Relaxed point defects in Ag2ZnGeTe2Se2 (P1)

Each is one defect in a periodic cell, named by the atoms that it adds and removes. Nearby atoms may have rearranged, and its site needn't be the most stable one. Unless it was free, the lattice is the bulk crystal's, which may come from another functional.

Ag in place of one Se atom (Ag13Ge6Se11Te12Zn6, charge -3), relaxed in r2SCAN+rVV10:
48
Lattice="3.1293 -9.1673 5.6788 -3.0103 9.2736 5.7853 -12.2831 -0.0013 -0.1274" pbc="T T T"
Ag -11.702 0.107 0.26
Te -7.548 -1.658 1.128
Se -4.65 1.402 1.443
Te -1.67 -1.318 1.624
Ag -10.153 1.689 1.994
Zn -6.23 -0.106 2.719
Zn -12.269 0.483 2.793
Ag -9.211 -2.894 2.94
Ag -3.331 3.149 2.938
Ag -3.335 -3.177 2.965
Te -7.97 1.601 3.599
Se -10.719 4.312 3.969
Se -10.93 -1.308 4.135
Te -1.241 -4.473 4.237
Te -7.487 -4.628 4.324
Se -4.785 -1.425 4.295
Se -4.524 4.898 4.471
Te -1.556 1.716 4.56
Ag -9.116 5.835 5.401
Ge -6.071 3.172 5.51
Ag -9.094 0.121 5.59
Ge -12.183 3.326 5.639
Ge -0.01 -9.006 5.718
Ge -5.812 -8.764 5.726
Ag -3.064 -5.963 5.714
Ge -6.043 -2.912 5.703
Ge 0.12 -2.789 5.68
Ag -2.837 6.545 5.739
Ag -8.986 -6.384 6.039
Ag -3.268 -0.05 5.975
Te -10.713 -4.414 7.034
Se -7.614 -1.625 6.997
Se -1.418 -1.589 7.109
Se -7.549 4.562 7.075
Se -13.572 4.7 7.074
Te -10.716 1.793 7.176
Te -4.688 -4.412 7.357
Te -4.477 1.962 7.359
Zn -8.87 -3.203 8.432
Ag -6.114 -0.023 8.394
Zn -2.717 -3.06 8.563
Zn -8.866 3.195 8.552
Zn -2.628 3.214 8.622
Ag -0.032 -0.052 8.729
Te -10.108 -1.28 9.741
Te -4.283 -1.393 9.937
Se -7.426 1.723 9.853
Se -1.476 1.638 10.194

Ag in place of one Te atom (Ag13Ge6Se12Te11Zn6, charge +1), loosely relaxed in r2SCAN+rVV10:
48
Lattice="3.1293 -9.1673 5.6788 -3.0103 9.2736 5.7853 -12.2831 -0.0013 -0.1274" pbc="T T T"
Se -10.802 1.356 1.236
Te -1.547 -1.474 1.442
Te -7.768 -1.434 1.406
Se -4.521 1.185 1.417
Zn -12.12 -0.061 2.747
Ag -9.416 -3.18 2.779
Ag -3.31 -3.063 2.849
Ag -3.193 2.983 2.762
Zn -5.965 -0.22 2.857
Ag -9.73 2.815 3.035
Te -7.294 1.956 3.829
Te -7.392 -4.452 4.194
Se -10.795 -1.496 4.218
Te -1.316 1.631 4.248
Te -1.4 -4.486 4.269
Se -4.564 4.656 4.26
Se -10.873 4.752 4.254
Se -4.717 -1.57 4.449
Ag -8.955 0.246 5.35
Ag -9.167 -6.085 5.483
Ge -6.087 -9.036 5.589
Ge -12.221 3.26 5.609
Ag -2.846 -6.343 5.657
Ge 0.084 -2.885 5.714
Ag -3.074 0.086 5.689
Ge -6.064 3.391 5.681
Ag -2.931 6.147 5.732
Ag -9.114 6.221 5.655
Ge -5.878 -3.122 5.934
Se -7.558 -1.622 6.885
Se -1.477 -1.613 7.037
Te -10.652 1.723 7.01
Te -10.706 -4.386 7.071
Se -7.623 4.551 7.079
Te -4.669 1.789 7.16
Se -1.456 4.47 7.159
Ag -4.566 -4.719 7.533
Zn -8.978 -2.887 8.399
Ag -6.413 0.078 8.472
Ag -0.131 0.101 8.497
Zn -9.031 3.143 8.551
Zn -2.914 3.116 8.625
Zn -2.661 -2.924 8.651
Te -4.37 -1.351 9.795
Te -10.501 -1.302 9.822
Se -1.573 1.625 10.044
Se -7.706 1.705 10.071
Ge -2.893 0.146 11.399

Ag in place of one Te atom (Ag13Ge6Se12Te11Zn6, charge -1), loosely relaxed in r2SCAN+rVV10:
48
Lattice="3.1293 -9.1673 5.6788 -3.0103 9.2736 5.7853 -12.2831 -0.0013 -0.1274" pbc="T T T"
Ge -9.223 0.03 -0.078
Se -10.924 1.209 1.134
Se -4.599 1.265 1.277
Te -1.578 -1.531 1.394
Te -7.845 -1.481 1.559
Ag -3.163 2.865 2.734
Zn -5.896 -0.178 2.769
Ag -3.204 -3.193 2.871
Zn -0.022 -0.055 2.909
Ag -9.48 -3.289 3.028
Ag -9.856 2.529 2.995
Se -10.258 4.968 3.697
Te -7.256 1.993 3.763
Te -7.311 -4.476 4.235
Se -10.918 -1.471 4.25
Se -4.608 -1.501 4.331
Te -1.215 1.773 4.311
Se -4.535 4.642 4.255
Te -1.56 -4.594 4.564
Ag -9.14 0.467 5.22
Ag -9.265 -6 5.485
Ag -3.008 0.198 5.624
Ge -12.118 3.714 5.641
Ge -6.057 3.404 5.687
Ge 0.004 -2.865 5.777
Ag -2.843 6.086 5.779
Ag -9.23 6.2 5.817
Ge -5.83 -2.961 5.864
Ag -3.373 -5.982 6.203
Se -7.558 -1.385 6.613
Te -10.724 -4.306 7.142
Se -1.515 -1.554 7.102
Te -10.712 1.782 7.058
Se -7.644 4.491 7.124
Te -4.699 1.763 7.174
Se -1.642 4.468 7.438
Ag -4.987 -4.404 7.815
Zn -8.704 -2.824 8.18
Ag -6.411 0.031 8.502
Ag -0.013 0.021 8.609
Zn -9.005 2.981 8.617
Zn -2.69 -2.959 8.65
Zn -3.086 3.133 8.783
Te -10.35 -1.491 9.783
Te -4.401 -1.412 9.877
Se -1.587 1.599 10.038
Se -7.637 1.66 10.216
Ge -2.914 0.146 11.396

Ag in place of one Te atom (Ag13Ge6Se12Te11Zn6, charge -3), relaxed in r2SCAN+rVV10:
48
Lattice="3.1293 -9.1673 5.6788 -3.0103 9.2736 5.7853 -12.2831 -0.0013 -0.1274" pbc="T T T"
Se -4.655 1.375 1.1
Se -10.815 1.261 1.211
Te -7.697 -1.439 1.434
Te -1.676 -1.449 1.376
Zn -5.76 -0.096 2.686
Ag -3.203 2.827 2.714
Ag -9.373 -3.21 2.769
Ag -3.27 -3.217 2.808
Zn -0.005 -0.049 2.846
Ag -9.497 2.463 3.036
Se -10.274 4.862 3.691
Se -10.877 -1.501 4.127
Te -7.229 1.587 4.139
Te -7.385 -4.448 4.197
Se -4.611 -1.496 4.257
Te -1.295 1.661 4.306
Se -4.472 4.557 4.349
Te -1.423 -4.571 4.364
Ag -9.403 0.366 5.389
Ag -9.196 -6.04 5.53
Ge -12.193 3.678 5.542
Ge -6.027 -9.07 5.575
Ag -9.069 6.284 5.619
Ge 0.054 -2.869 5.692
Ag -2.996 0.029 5.713
Ge -5.983 3.27 5.701
Ag -2.948 6.204 5.803
Ge -5.963 -2.834 5.886
Ag -3.208 -5.513 6.327
Se -7.728 -1.287 6.766
Se -7.629 4.449 7.032
Te -10.717 -4.338 7.115
Se -1.473 -1.727 7.138
Te -10.841 1.863 7.136
Te -4.634 1.694 7.275
Se -1.647 4.508 7.327
Ag -5.086 -4.279 7.832
Zn -2.658 -3.713 8.128
Zn -8.728 -2.884 8.228
Ag -0.015 -0.097 8.579
Zn -9.021 3.051 8.592
Ag -6.38 -0.02 8.659
Zn -2.925 3.078 8.724
Te -4.194 -1.517 9.656
Te -10.335 -1.475 9.84
Se -1.495 1.577 10.041
Se -7.628 1.77 10.21
Ge -2.988 0.15 11.265

Ag in place of one Te atom (Ag13Ge6Se12Te11Zn6, charge -2, atomic moments summing to 0.7 μB), relaxed in r2SCAN+rVV10:
48
Lattice="3.1293 -9.1673 5.6788 -3.0103 9.2736 5.7853 -12.2831 -0.0013 -0.1274" pbc="T T T"
Se -10.826 1.233 1.211
Se -4.643 1.311 1.171
Te -7.685 -1.477 1.402
Te -1.661 -1.476 1.423
Zn -5.805 -0.161 2.735
Ag -3.203 2.838 2.729
Ag -9.407 -3.176 2.77
Ag -3.28 -3.238 2.831
Zn 0.003 -0.053 2.884
Ag -9.614 2.483 3.067
Se -10.349 4.88 3.687
Te -7.223 1.73 3.996
Te -7.402 -4.453 4.183
Se -10.845 -1.474 4.169
Se -4.637 -1.558 4.332
Te -1.288 1.681 4.326
Se -4.497 4.597 4.295
Te -1.411 -4.586 4.367
Ag -9.25 0.417 5.356
Ag -9.169 -6.068 5.538
Ag -9.037 6.29 5.547
Ge -6.019 -9.075 5.579
Ge -12.166 3.642 5.575
Ge 0.076 -2.875 5.684
Ag -2.989 0.022 5.714
Ge -5.976 3.314 5.69
Ag -2.956 6.169 5.803
Ge -6.027 -2.887 5.88
Ag -3.196 -5.533 6.314
Se -7.68 -1.294 6.769
Se -7.641 4.466 7.017
Te -10.712 -4.359 7.095
Se -1.447 -1.706 7.118
Te -10.787 1.817 7.115
Te -4.646 1.698 7.236
Se -1.633 4.49 7.34
Ag -5.121 -4.305 7.824
Zn -2.671 -3.643 8.068
Zn -8.798 -2.86 8.214
Ag -0.027 -0.065 8.593
Zn -9 3.047 8.589
Ag -6.372 0.023 8.682
Zn -2.927 3.043 8.723
Te -4.174 -1.468 9.627
Te -10.358 -1.462 9.848
Se -1.505 1.569 10.07
Se -7.622 1.788 10.233
Ge -2.969 0.126 11.313

Ag in place of one Zn atom (Ag13Ge6Se12Te12Zn5, charge -1), relaxed in r2SCAN+rVV10:
48
Lattice="3.1293 -9.1673 5.6788 -3.0103 9.2736 5.7853 -12.2831 -0.0013 -0.1274" pbc="T T T"
Se -10.686 1.437 1.169
Se -4.615 1.36 1.323
Te -7.748 -1.364 1.414
Te -1.652 -1.424 1.427
Ag -12.042 -0.1 2.749
Ag -3.294 -3.157 2.756
Ag -9.388 -3.142 2.762
Zn -5.954 -0.041 2.809
Ag -9.388 3.007 2.76
Ag -3.294 2.952 2.897
Te -7.402 -4.498 4.101
Te -1.294 -4.459 4.186
Te -7.459 1.631 4.186
Se -4.641 -1.501 4.274
Te -1.316 1.663 4.29
Se -10.8 4.613 4.29
Se -4.685 4.642 4.313
Se -10.693 -1.58 4.366
Ag -9.166 -6.072 5.53
Ge 0.04 -9.073 5.634
Ge -6.044 -8.98 5.553
Ag -3.003 -6.087 5.61
Ge -6.054 -2.894 5.632
Ge -12.278 3.274 5.649
Ag -3.014 0.047 5.72
Ag -9.147 0.094 5.721
Ge -6.083 3.259 5.681
Ag -9.189 6.218 5.688
Ag -3.031 6.209 5.72
Ge 0.138 -2.926 5.751
Se -7.614 -1.702 7.006
Se -7.637 4.485 7.035
Te -4.577 -4.407 7.135
Se -1.438 -1.668 7.076
Te -10.781 1.775 7.169
Te -4.6 1.77 7.199
Se -1.487 4.554 7.164
Te 1.541 -4.488 7.271
Ag -6.265 -0.034 8.43
Zn -8.962 -3.101 8.499
Zn -2.827 -3.033 8.534
Zn -8.948 3.073 8.532
Ag -0.127 -0.029 8.599
Zn -2.83 3.118 8.618
Te -10.419 -1.369 9.845
Te -4.356 -1.375 9.878
Se -7.607 1.614 9.941
Se -1.559 1.608 10.06

Zn in place of one Se atom (Ag12Ge6Se11Te12Zn7, charge +2), loosely relaxed in r2SCAN+rVV10:
48
Lattice="3.1293 -9.1673 5.6788 -3.0103 9.2736 5.7853 -12.2831 -0.0013 -0.1274" pbc="T T T"
Se -10.629 1.651 1.094
Se -4.545 1.389 1.32
Te -1.623 -1.444 1.401
Te -7.996 -1.14 1.679
Zn -12.352 0.413 2.031
Ag -3.239 -3.267 2.79
Zn -5.877 0.001 2.779
Ag -9.319 3.056 2.858
Ag -3.225 2.894 2.971
Te -7.409 -4.648 4.168
Te -1.173 -4.368 4.199
Se -4.653 -1.557 4.181
Te -7.367 1.674 4.178
Te -1.165 1.367 4.322
Se -10.757 4.661 4.295
Se -4.621 4.604 4.393
Ge -6.07 -8.983 5.496
Ag -9.398 -6.041 5.55
Ag -2.901 -6.05 5.574
Ge -6.039 -2.921 5.579
Zn -11.718 -0.287 5.624
Ge -12.189 3.254 5.573
Ag -2.95 6.271 5.66
Ge 0.121 -2.705 5.791
Ag -3.193 -0.046 5.782
Ge -6.056 3.266 5.752
Ag -8.877 0.245 5.905
Ag -9.521 6.345 5.979
Se -7.666 -1.773 6.928
Se -1.52 4.427 7.01
Se -7.675 4.509 7.024
Te -4.577 -4.453 7.078
Se -1.683 -1.788 7.177
Te -10.753 1.74 7.193
Te 1.449 -4.41 7.315
Te -4.603 1.768 7.285
Ag -11.832 5.648 7.913
Ag -6.212 -0.182 8.335
Ag -0.255 -0.08 8.434
Zn -8.997 -3.121 8.5
Zn -2.963 -3.165 8.728
Zn -8.639 3.147 8.747
Zn -2.811 3.119 8.667
Te -10.437 -1.299 9.749
Se -7.463 1.495 9.983
Se -1.57 1.535 10.033
Te -4.508 -1.509 10.05
Ge -3.03 0.166 11.369

Zn in place of one Se atom (Ag12Ge6Se11Te12Zn7, charge -2), relaxed in r2SCAN+rVV10:
48
Lattice="3.1293 -9.1673 5.6788 -3.0103 9.2736 5.7853 -12.2831 -0.0013 -0.1274" pbc="T T T"
Te -7.569 -1.738 1.014
Se -4.582 1.349 1.408
Te -1.535 -1.286 1.54
Zn -10.042 1.26 1.878
Zn -6.173 -0.172 2.509
Zn -12.272 0.549 2.581
Ag -3.273 -3 2.838
Ag -3.211 3.194 2.818
Ag -9.175 -2.997 2.887
Ag -9.101 3.644 3.159
Te -8.13 1.18 3.635
Se -10.995 -1.425 3.99
Te -1.375 -4.516 4.178
Se -4.902 -1.476 4.229
Se -11.142 4.689 4.166
Te -7.594 -4.775 4.372
Te -1.588 1.631 4.449
Se -4.599 4.772 4.372
Ag -9.026 5.74 5.397
Ge -6.161 3.104 5.489
Ge -5.945 -8.981 5.585
Ag -3.023 -6.285 5.553
Ge -6.161 -2.97 5.625
Ge 0.036 -2.851 5.579
Ge 0.057 -9.07 5.679
Ag -9.321 -0.228 5.684
Ge -12.343 3.235 5.667
Ag -3.323 -0.12 5.852
Ag -2.955 6.23 5.851
Ag -8.828 -6.793 6.244
Te -10.669 -4.442 6.815
Te -4.41 -4.316 7.026
Se -1.386 -1.535 7.027
Se -7.59 -1.669 7.057
Te -10.67 1.804 7.052
Se -7.504 4.538 7.11
Se -13.655 4.577 7.15
Te -4.477 1.918 7.267
Zn -9.25 -2.927 8.366
Ag -6.049 -0.025 8.35
Zn -2.628 -2.949 8.543
Zn -8.921 3.209 8.545
Ag -0.121 0.173 8.584
Zn -2.71 3.123 8.723
Se -7.589 1.539 9.786
Te -4.275 -1.416 9.914
Te -10.522 -1.258 9.887
Se -1.455 1.679 10.276

Zn in place of one Te atom (Ag12Ge6Se12Te11Zn7, charge +2), relaxed in r2SCAN+rVV10:
48
Lattice="3.1293 -9.1673 5.6788 -3.0103 9.2736 5.7853 -12.2831 -0.0013 -0.1274" pbc="T T T"
Se -10.632 1.272 1.194
Te -7.607 -1.433 1.279
Se -4.542 1.359 1.409
Te -1.725 -1.308 1.679
Zn -11.674 -0.585 2.279
Ag -3.269 -3.344 2.776
Zn -5.939 -0.092 2.786
Ag -9.441 2.942 2.788
Ag -3.381 3.153 2.786
Ag -9.277 -2.865 2.864
Te -7.455 -4.517 4.134
Te -7.405 1.612 4.124
Te -1.319 -4.572 4.228
Se -4.671 -1.638 4.182
Se -10.894 4.52 4.248
Se -10.823 -1.424 4.359
Se -4.565 4.724 4.439
Zn -2.326 2.25 5.044
Ge 0.11 -9.009 5.633
Ag -9.11 -6.183 5.556
Ge -6.069 3.243 5.624
Ge -12.426 3.276 5.615
Ag -9.149 6.067 5.552
Ag -3.024 -6.185 5.706
Ge 0.077 -2.967 5.702
Ge -6.054 -2.949 5.66
Ag -3.249 -0.217 5.8
Ag -9.062 0.138 5.753
Ag -3.006 6.392 6.008
Se -1.418 -1.653 7.044
Se -7.534 -1.635 7.02
Se -7.618 4.428 6.994
Te -10.659 -4.466 7.079
Te -10.854 1.77 7.062
Te -4.391 1.857 7.112
Te -4.586 -4.448 7.204
Se -13.63 4.701 7.151
Zn -8.896 -3.057 8.465
Zn -2.772 -3.047 8.527
Ag -6.095 0.006 8.462
Zn -9.035 3.088 8.48
Ag -0.033 -0.073 8.57
Zn -2.634 3.226 8.7
Te -10.421 -1.438 9.849
Te -4.263 -1.399 9.945
Se -7.619 1.641 9.877
Se -1.451 1.569 10.033
Ge -8.963 0.194 11.245

Zn in place of one Te atom (Ag12Ge6Se12Te11Zn7, charge -2), relaxed in r2SCAN+rVV10:
48
Lattice="3.1293 -9.1673 5.6788 -3.0103 9.2736 5.7853 -12.2831 -0.0013 -0.1274" pbc="T T T"
Se -4.665 1.325 1.147
Se -10.797 1.254 1.187
Te -7.703 -1.497 1.414
Te -1.646 -1.445 1.439
Ag -9.151 2.58 2.623
Zn -5.811 -0.141 2.71
Ag -3.221 2.802 2.738
Ag -3.224 -3.259 2.843
Ag -9.404 -3.198 2.803
Zn 0.026 0.004 2.891
Se -10.137 4.851 3.525
Te -7.393 -4.408 4.247
Se -10.913 -1.515 4.171
Te -7.275 1.53 4.186
Se -4.601 -1.517 4.277
Te -1.266 1.722 4.344
Se -4.538 4.541 4.318
Te -1.489 -4.638 4.483
Ag -9.492 0.372 5.46
Ge -6.035 -9.112 5.568
Ag -9.21 -6.037 5.551
Ge -12.165 3.719 5.598
Ag -9.084 6.2 5.609
Ge 0.018 -2.894 5.731
Ag -2.974 0.056 5.704
Ge -6.011 3.245 5.713
Ge -6.048 -2.717 5.839
Ag -2.992 6.184 5.781
Ag -3.385 -5.545 6.464
Se -7.751 -1.233 6.789
Te -10.734 -4.348 7.147
Se -7.63 4.44 7.059
Se -1.52 -1.732 7.155
Te -10.879 1.898 7.217
Te -4.619 1.699 7.266
Se -1.659 4.515 7.335
Zn -5.137 -4.06 7.667
Zn -2.768 -3.611 8.228
Zn -8.714 -2.906 8.211
Ag -0.036 -0.122 8.6
Zn -9.018 3.07 8.642
Ag -6.392 0.056 8.67
Zn -2.949 3.097 8.761
Te -4.237 -1.475 9.703
Te -10.33 -1.515 9.823
Se -1.509 1.572 10.062
Se -7.636 1.789 10.272
Ge -2.958 0.146 11.325

Zn in place of one Te atom (Ag12Ge6Se12Te11Zn7, charge -4), loosely relaxed in r2SCAN+rVV10:
48
Lattice="3.1293 -9.1673 5.6788 -3.0103 9.2736 5.7853 -12.2831 -0.0013 -0.1274" pbc="T T T"
Se -10.676 1.255 1.228
Te -7.547 -1.442 1.328
Te -1.716 -1.279 1.437
Se -4.656 1.649 1.525
Ag -8.766 2.681 2.295
Ag -9.296 -3.143 2.632
Ag -3.165 -3.172 2.829
Zn -5.856 0.069 2.848
Zn 0.039 -0.009 2.863
Ag -3.03 2.979 3.021
Se -10.26 4.624 3.468
Se -10.882 -1.572 4.093
Te -7.397 -4.427 4.175
Se -4.656 -1.499 4.277
Te -7.441 1.536 4.38
Se -4.578 4.634 4.425
Te -1.497 -4.646 4.461
Te -1.166 1.665 4.472
Ag -9.132 6.123 5.44
Ag -9.13 -6.091 5.535
Ag -9.692 0.262 5.563
Ge 0.038 -2.921 5.691
Ag -3.013 0.027 5.732
Ge -12.109 3.717 5.655
Ge -6.07 -2.782 5.808
Ge -6.031 3.263 5.751
Ag -3.021 6.321 5.898
Ag -3.407 -5.584 6.464
Se -7.844 -1.337 6.707
Te -10.688 -4.37 7.088
Se -7.629 4.5 7.083
Se -1.485 -1.789 7.156
Te -4.615 1.731 7.309
Te -10.898 1.893 7.327
Se -1.673 4.538 7.32
Zn -5.12 -3.94 7.694
Zn -2.707 -3.744 8.154
Zn -8.696 -2.974 8.23
Ag -6.416 -0.061 8.505
Zn -8.961 3.062 8.636
Ag -0.146 -0.117 8.712
Zn -2.869 3.103 8.816
Te -4.353 -1.834 9.232
Te -10.329 -1.536 9.817
Se -1.565 1.598 10.179
Se -7.579 1.693 10.179
Ge -9.02 0.137 11.325
Ge -3.366 0.222 11.315

Zn in place of one Te atom (Ag12Ge6Se12Te11Zn7, charge +1, atomic moments summing to 0.7 μB), loosely relaxed in r2SCAN+rVV10:
48
Lattice="3.1293 -9.1673 5.6788 -3.0103 9.2736 5.7853 -12.2831 -0.0013 -0.1274" pbc="T T T"
Te -7.658 -1.415 1.347
Se -10.692 1.298 1.26
Se -4.59 1.347 1.326
Te -1.707 -1.372 1.6
Zn -11.78 -0.516 2.385
Ag -3.273 -3.322 2.835
Ag -9.337 -2.945 2.849
Zn -5.926 -0.071 2.797
Ag -9.437 2.966 2.812
Ag -3.37 3.057 2.773
Te -7.458 -4.517 4.148
Te -7.377 1.653 4.133
Te -1.29 -4.561 4.24
Se -4.67 -1.603 4.222
Se -10.815 4.6 4.283
Se -10.818 -1.442 4.372
Se -4.573 4.697 4.385
Zn -1.924 1.854 4.571
Ge -6.011 -9.068 5.524
Ge 0.111 -9.008 5.614
Ag -9.148 -6.139 5.595
Ge -12.36 3.24 5.562
Ag -9.118 6.144 5.624
Ag -3.072 -6.138 5.667
Ge -6.062 -2.933 5.668
Ge 0.06 -2.948 5.744
Ag -3.191 -0.075 5.748
Ag -9.029 0.15 5.723
Ge -6.024 3.255 5.668
Ag -3.013 6.29 5.936
Se -7.57 -1.649 7.021
Se -7.602 4.447 7.02
Te -10.688 -4.443 7.149
Se -1.444 -1.617 7.052
Te -10.777 1.777 7.072
Se -13.643 4.637 7.094
Te -4.592 -4.423 7.206
Te -4.494 1.821 7.216
Zn -8.897 -3.046 8.525
Zn -2.774 -3.041 8.542
Ag -6.176 -0.002 8.479
Zn -9.011 3.092 8.504
Ag -0.031 -0.018 8.555
Zn -2.681 3.198 8.627
Te -10.448 -1.415 9.875
Te -4.273 -1.376 9.923
Se -7.659 1.625 9.937
Se -1.457 1.602 10.037

Zn in place of one Ag atom (Ag11Ge6Se12Te12Zn7, charge +1), relaxed in r2SCAN+rVV10:
48
Lattice="3.1293 -9.1673 5.6788 -3.0103 9.2736 5.7853 -12.2831 -0.0013 -0.1274" pbc="T T T"
Se -4.601 1.359 1.343
Te -7.713 -1.424 1.383
Se -10.626 1.473 1.388
Te -1.544 -1.348 1.476
Ag -9.412 -3.151 2.703
Ag -3.23 -3.091 2.792
Zn -5.973 -0.056 2.783
Zn -12.067 0.004 2.785
Ag -3.263 2.993 2.834
Zn -9.327 3.058 2.795
Te -7.485 -4.528 4.118
Te -1.301 -4.503 4.179
Se -10.797 -1.523 4.203
Te -7.506 1.68 4.157
Se -10.749 4.544 4.18
Se -4.696 -1.513 4.293
Te -1.323 1.63 4.255
Se -4.656 4.63 4.323
Ge -6.013 -9.002 5.596
Ge 0.078 -9.029 5.648
Ag -9.169 -6.111 5.624
Ag -2.997 -6.085 5.648
Ge -6.133 -2.904 5.62
Ag -9.184 0.042 5.624
Ge -12.196 3.19 5.636
Ag -9.16 6.159 5.631
Ge 0.057 -2.888 5.701
Ag -3.043 0.036 5.708
Ge -6.094 3.307 5.706
Ag -3.033 6.198 5.743
Se -7.616 -1.638 7.007
Te -4.631 -4.433 7.15
Se -1.499 -1.67 7.071
Se -7.614 4.539 7.083
Se -1.439 4.49 7.077
Te 1.527 -4.391 7.232
Te -10.729 1.713 7.174
Te -4.619 1.763 7.18
Zn -8.963 -3.045 8.471
Ag -6.257 -0.008 8.5
Zn -8.949 3.105 8.547
Zn -2.826 -3.052 8.587
Ag -0.144 -0.057 8.594
Zn -2.798 3.105 8.586
Te -10.429 -1.354 9.895
Te -4.314 -1.358 9.913
Se -7.632 1.638 9.994
Se -1.517 1.627 10.069

Zn in place of one Ge atom (Ag12Ge5Se12Te12Zn7, charge -2), relaxed in r2SCAN+rVV10:
48
Lattice="3.1293 -9.1673 5.6788 -3.0103 9.2736 5.7853 -12.2831 -0.0013 -0.1274" pbc="T T T"
Se -10.736 1.399 1.313
Se -4.589 1.357 1.348
Te -7.705 -1.348 1.39
Te -1.568 -1.366 1.488
Ag -9.317 -3.097 2.717
Zn -12.067 0.062 2.739
Ag -3.247 -3.155 2.753
Zn -5.952 -0.127 2.786
Ag -9.425 2.991 2.833
Ag -3.231 3.003 2.838
Te -7.439 -4.545 4.145
Te -1.307 -4.502 4.194
Se -10.804 -1.498 4.184
Te -7.416 1.616 4.167
Se -4.641 -1.549 4.297
Te -1.33 1.645 4.307
Se -4.658 4.625 4.326
Se -10.841 4.661 4.263
Zn -6.069 -8.974 5.574
Ge 0.07 -9.041 5.647
Ag -9.133 -6.196 5.592
Ag -3.044 -6.104 5.609
Ag -9.166 0.051 5.642
Ge -6.092 -2.917 5.653
Ge 0.081 -2.88 5.69
Ag -3.055 0.039 5.72
Ge -6.069 3.232 5.688
Ge -12.21 3.271 5.655
Ag -9.206 6.219 5.699
Ag -3.013 6.199 5.723
Se -7.633 -1.689 7.031
Se -7.607 4.511 7.007
Te 1.552 -4.45 7.134
Se -1.485 -1.669 7.053
Te -4.608 -4.422 7.178
Te -4.597 1.75 7.225
Te -10.724 1.771 7.167
Se -1.452 4.518 7.167
Zn -2.824 -3.059 8.549
Zn -9.094 -3.039 8.515
Ag -0.079 -0.064 8.549
Ag -6.312 -0.02 8.521
Zn -8.868 3.102 8.569
Zn -2.812 3.102 8.614
Te -10.469 -1.37 9.876
Te -4.317 -1.375 9.909
Se -1.528 1.58 10.027
Se -7.638 1.654 9.979

Zn in place of one Ge atom (Ag12Ge5Se12Te12Zn7, charge -1, atomic moments summing to 0.7 μB), relaxed in r2SCAN+rVV10:
48
Lattice="3.1293 -9.1673 5.6788 -3.0103 9.2736 5.7853 -12.2831 -0.0013 -0.1274" pbc="T T T"
Se -10.73 1.41 1.316
Se -4.586 1.362 1.345
Te -7.722 -1.376 1.379
Te -1.559 -1.369 1.483
Ag -9.312 -3.109 2.734
Zn -12.073 0.069 2.744
Ag -3.237 -3.152 2.76
Zn -5.962 -0.11 2.765
Ag -9.41 3.009 2.839
Ag -3.23 3.007 2.839
Te -7.439 -4.549 4.151
Te -1.314 -4.507 4.206
Se -10.804 -1.496 4.177
Te -7.421 1.613 4.167
Se -4.649 -1.539 4.27
Te -1.343 1.635 4.311
Se -4.657 4.625 4.321
Se -10.843 4.654 4.266
Ge 0.069 -9.054 5.65
Zn -6.078 -8.959 5.575
Ag -9.138 -6.198 5.599
Ag -3.041 -6.133 5.61
Ge -6.092 -2.894 5.65
Ag -9.172 0.044 5.639
Ge 0.076 -2.869 5.685
Ag -3.062 0.009 5.724
Ge -6.064 3.231 5.692
Ge -12.221 3.265 5.655
Ag -9.201 6.206 5.697
Ag -3.009 6.175 5.725
Se -7.631 -1.675 7.031
Se -7.595 4.523 7.007
Te -4.605 -4.425 7.15
Te 1.547 -4.44 7.135
Se -1.471 -1.656 7.08
Te -4.589 1.746 7.222
Te -10.718 1.773 7.16
Se -1.448 4.521 7.177
Zn -9.073 -3.042 8.509
Ag -6.312 -0.013 8.519
Zn -2.824 -3.058 8.55
Ag -0.08 -0.045 8.565
Zn -8.867 3.116 8.556
Zn -2.812 3.107 8.618
Te -10.473 -1.385 9.88
Te -4.325 -1.377 9.901
Se -7.648 1.648 9.974
Se -1.526 1.584 10.043

Ge in place of one Se atom (Ag12Ge7Se11Te12Zn6, charge -2), relaxed in r2SCAN+rVV10:
48
Lattice="3.1293 -9.1673 5.6788 -3.0103 9.2736 5.7853 -12.2831 -0.0013 -0.1274" pbc="T T T"
Se -10.762 1.464 1.131
Te -7.761 -1.399 1.425
Se -4.647 1.352 1.366
Te -1.534 -1.275 1.485
Ag -3.133 -3.125 2.727
Ag -9.421 -3.232 2.821
Zn -5.99 -0.06 2.843
Zn -11.945 0.025 2.774
Ag -9.414 2.917 2.809
Ag -3.3 3.055 2.805
Ge -10.561 -1.413 4.033
Te -7.364 -4.532 4.095
Te -1.346 1.641 4.164
Te -1.315 -4.503 4.264
Se -4.645 -1.547 4.257
Te -7.474 1.597 4.275
Se -10.837 4.582 4.285
Se -4.629 4.695 4.339
Ag -9.253 -6.01 5.476
Ge 0.232 -2.695 5.54
Ge -6.069 -9.028 5.574
Ag -9.28 0.013 5.648
Ge -12.278 3.184 5.631
Ge 0.018 -9.059 5.656
Ag -3.053 -6.075 5.667
Ge -6.059 -2.911 5.656
Ag -2.94 -0.026 5.676
Ge -6.037 3.267 5.672
Ag -9.22 6.151 5.706
Ag -3.012 6.209 5.823
Se -7.611 -1.686 7.02
Se -1.452 -1.683 7.081
Te -4.548 1.714 7.138
Se -7.579 4.504 7.057
Te -4.615 -4.416 7.224
Te 1.497 -4.368 7.168
Te -10.759 1.755 7.213
Se -1.449 4.486 7.165
Zn -8.983 -3.124 8.46
Zn -2.812 -3.005 8.549
Ag -6.239 -0.016 8.46
Zn -8.885 3.067 8.526
Ag -0.158 -0.047 8.608
Zn -2.899 3.131 8.62
Te -10.437 -1.399 9.859
Te -4.371 -1.41 9.94
Se -7.614 1.59 9.99
Se -1.598 1.61 10.048
